Relaxed point defects in PbLaS (Pmmn)

Each is one defect in a periodic cell, named by the atoms that it adds and removes. Nearby atoms may have rearranged, and its site needn't be the most stable one. Unless it was free, the lattice is the bulk crystal's, which may come from another functional.

One S vacancy (La16Pb16S15), relaxed in r2SCAN+rVV10:
47
Lattice="8.3021 8.2493 0 0 -8.2493 -9.7595 -16.6043 -16.4985 -19.519" pbc="T T T"
S -9.302 -17.491 -25.534
S -11.412 -15.467 -23.154
S -7.264 -11.358 -23.161
La -13.508 -17.51 -22.654
La -9.42 -13.31 -22.634
La -5.109 -13.31 -22.634
Pb -9.172 -15.467 -20.089
Pb -13.54 -15.467 -19.947
Pb -9.422 -11.306 -19.931
Pb -5.106 -11.306 -19.931
Pb -11.359 -13.497 -19.07
Pb -7.264 -9.335 -19.083
Pb -3.057 -9.189 -19.07
Pb -7.264 -13.32 -19.042
La -7.264 -7.218 -16.539
La -11.415 -11.343 -16.405
La -7.264 -11.33 -16.31
La -3.123 -7.218 -16.284
S -5.226 -9.242 -15.775
S -5.226 -5.195 -15.775
S -1.038 -5.154 -15.813
S 3.114 -5.154 -15.813
S -11.415 -11.343 -13.468
S -7.264 -11.327 -13.401
S -3.117 -7.218 -13.394
La -9.42 -9.375 -12.875
La -5.109 -9.375 -12.875
La -1.021 -9.261 -12.894
La -1.021 -5.176 -12.894
Pb -5.357 -7.218 -10.329
Pb -0.989 -7.218 -10.187
Pb -1.12 -3.13 -10.172
Pb 3.196 -3.13 -10.172
Pb -3.17 -5.247 -9.311
Pb 1.038 -5.101 -9.323
Pb 1.038 -1.116 -9.283
Pb 5.132 -0.94 -9.311
La -3.113 -3.093 -6.646
La 1.038 -3.106 -6.55
La 1.038 1.031 -6.619
La 5.198 1.031 -6.524
S -1.038 -1.033 -6.053
S 3.114 -1.033 -6.053
S 7.302 3.055 -6.015
S -3.113 -3.093 -3.708
S 1.038 1.031 -3.703
La 3.096 3.074 -3.135
